Relaxed structures from a DFT study of interstitial H near the interface of SiO2 on 4H-SiC(1-100)

They can include metastable forms and reference structures, such as a clean host or a free molecule. Learned potentials proposed many of the starting structures, and made any amorphous part.

A periodic cell (C160H9O138Si224, net moment 1 μB), relaxed in HSE06:
531
Lattice="12.3112 10.0772 0 -12.3112 10.0772 0 -0.1149 0.7693 25.09" pbc="T T T"
Si -4.682 5.167 0.197
Si 4.531 5.278 0.183
C -4.543 7.072 0.212
C 7.769 7.072 0.209
C -7.696 7.193 0.161
C 4.613 7.192 0.167
H -9.264 10.031 0.186
H 3.045 10.026 0.188
Si -4.684 15.243 0.194
Si 4.534 15.355 0.178
Si 1.486 5.295 0.332
C 1.498 7.185 0.26
Si 1.486 15.372 0.326
C 1.498 17.262 0.25
Si -1.556 5.147 0.367
C -1.566 7.038 0.379
Si -1.558 15.222 0.365
C -1.564 17.114 0.375
Si 3.034 2.786 1.132
C -3.153 4.542 1.14
Si -9.245 7.763 1.137
Si -6.139 7.77 1.065
Si 3.066 7.761 1.145
Si 6.172 7.769 1.066
Si 6.104 12.768 1.149
Si 3.034 12.863 1.128
C -3.156 14.619 1.14
C -6.232 14.654 1.061
C 6.08 14.653 1.06
Si -0.009 2.65 1.173
Si -3.119 2.697 1.24
C -0.004 4.537 1.189
C 3.042 4.679 1.197
Si -3.092 7.757 1.213
Si -0.026 7.761 1.196
Si 9.22 7.756 1.21
C -9.258 9.631 1.208
C -0.07 9.639 1.21
C 3.052 9.63 1.212
C -6.136 9.654 1.175
C -3.112 9.653 1.198
C 6.176 9.653 1.175
C 9.2 9.652 1.195
Si -0.01 12.727 1.172
Si -6.208 12.769 1.152
Si -3.121 12.774 1.242
C -0.005 14.613 1.184
C 3.043 14.756 1.189
Si -0.024 17.838 1.191
C -0.068 19.716 1.208
C 1.538 2.088 2.041
Si -7.71 10.281 2.033
Si 4.601 10.28 2.033
C -7.754 12.18 2.015
C 1.537 12.164 2.037
C 4.558 12.179 2.01
C -1.561 2.081 2.083
Si -10.802 10.272 2.051
Si -4.64 10.268 2.103
Si -1.582 10.264 2.109
Si 1.507 10.271 2.052
Si 7.672 10.267 2.101
Si 10.731 10.264 2.107
C -4.672 12.164 2.08
C -1.562 12.158 2.083
C 7.64 12.163 2.077
Si -6.193 5.217 2.879
Si -3.124 5.212 2.923
Si 6.117 5.217 2.883
C -6.155 7.117 2.861
C 3.063 7.138 2.931
C 6.156 7.116 2.863
Si -3.126 15.289 2.923
Si 3.056 15.329 2.95
C -0.018 17.179 2.949
C 3.064 17.217 2.923
Si -0.02 5.202 2.959
Si 3.054 5.252 2.96
C -3.097 7.108 2.96
C -0.019 7.102 2.954
Si -0.021 15.279 2.954
C -3.096 17.185 2.958
Si -1.562 2.704 3.841
Si 1.522 2.708 3.823
C -4.66 4.594 3.805
C -1.577 4.592 3.822
C 4.594 4.601 3.815
Si -4.641 7.736 3.818
Si -1.557 7.732 3.844
Si 1.521 7.747 3.832
Si 7.671 7.735 3.819
Si -7.698 7.754 3.787
Si 4.612 7.752 3.792
C -10.801 9.637 3.827
C -7.707 9.643 3.812
C 1.508 9.635 3.829
C 4.604 9.641 3.812
Si -7.732 12.788 3.807
Si -4.654 12.784 3.838
Si -1.563 12.781 3.841
Si 1.522 12.784 3.817
Si 4.578 12.787 3.8
Si 7.659 12.784 3.834
C -4.662 14.672 3.809
C -1.578 14.669 3.819
C 1.524 14.674 3.837
C 4.595 14.678 3.807
Si -1.556 17.809 3.841
Si 1.523 17.826 3.825
C 1.52 4.597 3.85
C -4.636 9.625 3.856
C -1.569 9.621 3.863
C 7.676 9.623 3.855
C 10.745 9.621 3.861
Si -0.022 0.186 4.724
C -0.021 2.083 4.713
Si -9.255 10.263 4.703
Si -6.18 10.267 4.715
Si -3.101 10.26 4.74
Si -0.023 10.262 4.726
Si 3.056 10.261 4.703
Si 6.132 10.264 4.712
Si 9.211 10.259 4.737
C -9.259 12.159 4.707
C -6.192 12.16 4.7
C -3.105 12.158 4.722
C -0.021 12.158 4.709
C 3.052 12.158 4.7
C 6.119 12.158 4.692
C 9.207 12.157 4.72
Si -4.645 5.227 5.586
Si -1.568 5.226 5.599
Si 1.514 5.227 5.623
Si 4.598 5.228 5.593
C -7.704 7.125 5.573
C -4.638 7.119 5.592
C -1.559 7.116 5.614
C 1.519 7.121 5.613
C 4.605 7.124 5.579
C 7.674 7.118 5.594
Si -4.647 15.303 5.592
Si -1.567 15.303 5.596
Si 1.521 15.305 5.605
Si 4.599 15.306 5.581
C -1.557 17.194 5.612
C 1.523 17.2 5.605
Si -0.027 2.708 6.485
C -3.102 4.596 6.48
C -0.037 4.597 6.497
C 3.061 4.597 6.503
Si -9.242 7.744 6.48
Si -6.171 7.748 6.474
Si -3.099 7.745 6.491
Si -0.025 7.743 6.504
Si 3.065 7.742 6.486
Si 6.14 7.744 6.477
C -9.256 9.633 6.481
C -6.173 9.636 6.485
C -3.094 9.633 6.508
C -0.024 9.63 6.498
C 3.053 9.63 6.481
C 6.138 9.632 6.483
C 9.22 9.632 6.504
Si -9.261 12.784 6.477
Si -6.18 12.784 6.469
Si -3.097 12.784 6.496
Si -0.027 12.784 6.478
Si 3.05 12.783 6.468
Si 6.131 12.782 6.458
Si 9.215 12.784 6.491
C -6.183 14.671 6.477
C -3.102 14.673 6.483
C -0.024 14.674 6.473
C 3.064 14.675 6.489
C 6.128 14.67 6.463
Si -3.097 17.82 6.489
Si -0.019 17.823 6.496
C -0.021 19.71 6.495
C -7.717 12.158 7.336
C 4.595 12.155 7.323
C -1.554 2.089 7.393
C 1.503 2.081 7.36
Si -10.797 10.264 7.374
Si -7.715 10.264 7.358
Si -4.634 10.268 7.376
Si -1.554 10.267 7.394
Si 1.513 10.263 7.373
Si 4.595 10.259 7.353
Si 7.678 10.263 7.369
Si 10.759 10.269 7.389
C -4.641 12.162 7.363
C -1.553 12.164 7.39
C 1.505 12.157 7.351
C 7.67 12.157 7.35
C -6.16 7.119 8.241
C 6.149 7.116 8.247
Si -6.178 15.301 8.25
Si -0.02 15.305 8.245
Si 6.131 15.304 8.229
Si -3.098 5.23 8.257
Si -0.046 5.227 8.278
Si 3.062 5.223 8.29
C -3.097 7.123 8.265
C -0.034 7.119 8.286
C 3.066 7.118 8.274
Si -3.092 15.304 8.264
Si 3.069 15.302 8.273
C -3.093 17.199 8.264
C -0.021 17.199 8.275
C 3.074 17.197 8.265
Si 1.494 2.698 9.129
C -4.649 4.596 9.091
C 1.491 4.588 9.146
Si -7.68 7.736 9.139
Si 4.626 7.73 9.144
Si 7.681 7.743 9.146
Si -4.631 7.753 9.148
C -7.707 9.621 9.123
C -4.626 9.638 9.146
C 4.602 9.614 9.119
C 7.688 9.631 9.14
Si -7.711 12.785 9.09
Si -4.637 12.792 9.136
Si 1.496 12.776 9.118
Si 4.6 12.783 9.073
Si 7.669 12.786 9.116
C -4.647 14.681 9.124
C -1.536 14.685 9.146
C 1.507 14.667 9.133
Si 1.526 17.823 9.145
Si -1.553 2.713 9.18
C -1.581 4.605 9.202
C 4.617 4.596 9.183
Si 1.515 7.743 9.152
Si -1.578 7.751 9.177
C -10.801 9.632 9.153
C -1.547 9.639 9.172
C 1.507 9.63 9.152
C 10.766 9.64 9.165
Si -1.55 12.793 9.176
C 4.62 14.672 9.16
Si -1.567 17.828 9.164
C -9.254 12.127 9.92
C 3.061 12.123 9.902
Si -9.243 10.23 10.008
Si 3.065 10.227 10.003
Si -6.176 10.273 9.996
Si -3.086 10.279 10.043
Si 6.134 10.263 9.984
Si 9.226 10.273 10.032
C 6.116 12.146 9.95
C -6.196 12.158 9.971
C -3.103 12.157 10.025
C 9.202 12.155 10.012
C -0.009 2.097 10.106
Si -0.016 10.272 10.08
C -0.004 12.175 10.096
Si -0.016 20.348 10.077
Si -4.659 5.237 10.836
Si 1.476 5.236 10.91
C -7.636 7.115 10.923
C -4.627 7.137 10.93
C 1.514 7.126 10.928
C 4.666 7.114 10.934
C 7.685 7.136 10.935
Si -4.635 15.31 10.905
Si -1.531 15.331 10.939
Si 1.503 15.312 10.899
C 1.531 17.203 10.921
Si 4.655 5.22 11.001
Si -1.597 5.258 11.003
C -1.602 7.152 10.979
Si 4.66 15.299 10.97
C -1.584 17.227 10.964
Si -9.274 12.778 11.62
Si 3.044 12.775 11.598
C -3.075 14.606 11.55
C 3.023 4.59 11.737
Si -6.233 12.765 11.73
Si 6.073 12.755 11.7
C 3.049 14.664 11.727
C -3.189 4.565 11.772
Si 3.105 7.695 11.771
Si -6.129 7.811 11.826
Si -0.038 7.764 11.8
Si 6.176 7.805 11.819
C -9.228 9.569 11.789
C 3.079 9.568 11.786
C -6.168 9.685 11.76
C -3.081 9.7 11.831
C 6.144 9.677 11.752
C 9.23 9.689 11.826
Si -3.083 12.79 11.81
Si 9.215 12.764 11.78
C 6.214 14.626 11.846
Si -0.021 17.837 11.789
Si 3.121 17.774 11.765
Si -3.125 17.897 11.83
Si -0.01 2.749 11.923
C -0.057 4.646 11.914
Si -3.134 7.825 11.864
C -0.012 9.627 11.879
Si -0.001 12.829 11.908
C -6.087 14.638 11.911
C -0.02 14.725 11.899
C -0.017 19.698 11.872
Si 4.596 10.28 12.639
Si 7.656 10.337 12.642
C 1.624 12.129 12.639
C -7.797 12.18 12.609
C -4.695 12.21 12.639
C 4.522 12.169 12.581
C 7.61 12.201 12.619
C 1.614 2.038 12.659
C -1.575 2.083 12.706
Si -10.74 10.212 12.676
Si 1.577 10.223 12.685
Si -7.715 10.288 12.651
Si -4.652 10.342 12.661
C -1.557 12.17 12.711
Si -1.542 10.298 12.785
Si 10.767 10.289 12.782
O -3.611 4.941 13.126
O 3.249 6.922 13.224
O 3.29 17 13.216
O -0.12 7.103 13.297
O -0.083 17.174 13.288
Si 2.926 5.337 13.438
Si 2.995 15.411 13.43
O -5.919 7.507 13.453
O 6.386 7.493 13.454
O -3.336 7.568 13.494
Si 7.161 14.522 13.507
O -3.354 17.599 13.482
Si 0.028 5.509 13.599
Si 0.087 15.58 13.588
H -1.646 2.471 13.731
H -1.613 12.558 13.737
Si -5.295 14.499 13.685
H -3.521 15.992 13.777
O 2.124 12.608 13.919
O -5.022 12.877 13.882
O 7.323 12.909 13.859
O -3.792 15.065 13.876
O 2.107 2.459 13.964
H 4.642 9.828 14.044
H -7.682 9.828 14.054
Si 3.763 12.856 14.112
O 1.502 5.259 14.176
O -10.599 9.687 14.202
O -4.692 9.731 14.174
O 1.749 9.723 14.218
O 7.632 9.731 14.159
Si -8.575 12.847 14.153
O 1.567 15.326 14.165
O 3.863 4.389 14.339
Si -4.646 8.106 14.322
Si 7.637 8.118 14.319
O 4.003 14.479 14.308
O -1.482 9.834 14.358
O 10.8 9.82 14.355
O -5.661 5.114 14.85
O -0.972 5.077 14.79
O -0.913 15.176 14.791
O -6.146 15.004 14.921
O -8.059 12.219 15.528
O 4.178 12.165 15.485
Si 1.777 9.011 15.666
O 2.758 17.803 15.748
Si 1.734 19.064 15.652
O 2.822 7.762 15.757
O -4.643 7.831 15.916
O 7.629 7.828 15.9
O 0.25 8.534 15.949
Si -1.113 9.421 15.884
Si -1.154 19.484 15.887
O 0.206 18.601 15.952
O -1.331 3.083 16.443
Si -1.017 4.669 16.354
O -7.256 6.413 16.423
O -1.274 13.18 16.441
Si -0.961 14.764 16.356
Si 6.094 15.247 16.362
Si -6.303 15.194 16.495
O -2.342 8.69 16.605
O -2.382 18.732 16.59
O 5.08 6.436 16.653
O -10.063 10.089 16.733
Si -8.349 7.514 16.825
O 2.281 10.107 16.761
O -0.78 10.705 16.785
O 11.463 10.686 16.804
Si 3.966 7.556 16.901
Si 4.19 12.928 16.913
O 5.482 13.867 16.937
Si -8.155 12.916 16.988
O 2.886 3.832 17.086
O 0.4 4.916 17.133
O -2.226 5.435 17.078
O -7.727 9.017 17.091
O 2.957 13.952 17.106
O 0.462 15.015 17.123
O -4.829 15.278 17.082
O -2.156 15.53 17.105
Si 8.477 8.34 17.226
Si -3.795 8.36 17.23
O 4.614 9.049 17.155
O -6.904 13.885 17.237
O -4.925 5.3 17.27
Si -0.665 2.029 17.472
Si -0.604 12.119 17.462
O 0.88 2.416 17.731
Si -8.772 10.126 17.721
O 0.94 12.515 17.717
Si 1.477 3.918 17.841
Si 3.572 10.177 17.751
Si 1.533 14.018 17.842
O 4.17 11.672 17.938
Si -3.541 5.538 18.01
O -4.532 9.64 17.956
O 7.766 9.626 17.961
O -8.206 11.623 17.96
Si -3.532 15.577 17.953
O 3.252 17.151 18.216
O -3.633 7.149 18.331
O 3.162 7.172 18.256
O -3.706 17.178 18.294
O -1.329 2.147 18.932
O -1.276 12.219 18.918
O -3.463 4.369 19.148
O -3.497 14.428 19.11
O -9.177 9.559 19.182
O 3.161 9.651 19.229
O 1.769 4.336 19.373
O 1.791 14.427 19.381
Si -4.315 10.204 19.495
Si 8 10.199 19.499
Si -8.996 7.988 19.554
Si 3.294 8.071 19.596
O -2.746 9.793 19.642
O 9.566 9.774 19.633
O -4.451 11.861 19.782
O 7.872 11.86 19.78
O -7.516 7.769 20.148
O 4.782 7.801 20.157
Si -3.789 13.331 20.298
Si 8.529 13.331 20.315
O -0.637 8.179 20.387
O -0.624 18.249 20.37
Si -1.063 2.177 20.53
O 2.061 7.668 20.524
O -5.326 9.314 20.455
O 6.99 9.317 20.466
Si -1.05 12.255 20.52
O 2.071 17.656 20.47
Si -1.665 9.392 20.767
Si -1.654 19.46 20.756
Si 1.182 4.351 20.878
Si 1.189 14.425 20.88
O 0.162 3.104 21.011
O 11.507 10.737 21.042
O 0.18 13.17 21.011
O -2.437 2.806 21.099
O 0.388 5.759 21.069
Si 0.592 7.367 21.105
Si -6.223 8.07 21.064
Si 6.083 8.077 21.07
O -0.81 10.743 21.055
O -2.428 12.898 21.063
O 0.369 15.818 21.077
Si 0.6 17.423 21.084
O -5.397 6.682 21.249
O 6.902 6.683 21.246
O -4.547 14.273 21.422
O 7.758 14.267 21.435
O 2.41 4.151 21.953
O -2.656 8.989 21.97
O 9.671 8.985 21.964
O 2.418 14.228 21.952
Si -4.529 5.653 22.168
Si -4.532 15.733 22.161
O -3.095 16.516 22.347
O -3.091 6.436 22.357
O -6.836 8.358 22.523
O 5.477 8.357 22.534
O 0.605 7.899 22.617
O 0.63 17.982 22.586
Si -2.953 7.895 23.084
O -9.375 8.983 23.137
O 2.932 8.976 23.143
Si -2.947 17.971 23.08
Si 2.734 4.513 23.5
Si 2.738 14.59 23.498
Si -7.836 8.938 23.625
Si 4.471 8.936 23.631
O -5.002 5.473 23.722
Si 1.405 8.797 23.672
O -11.547 10.306 23.702
O 0.767 10.307 23.708
O -5.002 15.551 23.717
Si 1.409 18.875 23.66
O 4.085 5.421 23.764
O -7.336 10.497 23.757
O 4.97 10.497 23.76
O 4.09 15.498 23.76
O 1.456 5.427 23.924
O -4.324 8.238 23.928
O 7.996 8.24 23.926
O -1.815 10.95 23.916
O 10.496 10.949 23.915
O -4.659 10.979 23.882
O 7.651 10.979 23.881
O 1.458 15.503 23.919
H -1.618 5.503 24.046
H -1.626 15.578 24.043
O -1.682 8.117 24.067
O -1.672 18.187 24.061
Si -0.327 1.04 24.583
O 2.857 3.269 24.576
Si -0.328 11.117 24.586
Si -6.133 11.196 24.574
Si 6.177 11.195 24.573
Si -3.238 11.286 24.624
Si 9.073 11.285 24.622
O 2.859 13.345 24.573
O -0.089 2.655 24.785
O -0.091 12.733 24.784
O -6.347 12.802 24.765
O 5.965 12.802 24.763
O -3.228 12.905 24.833
O 9.085 12.905 24.831
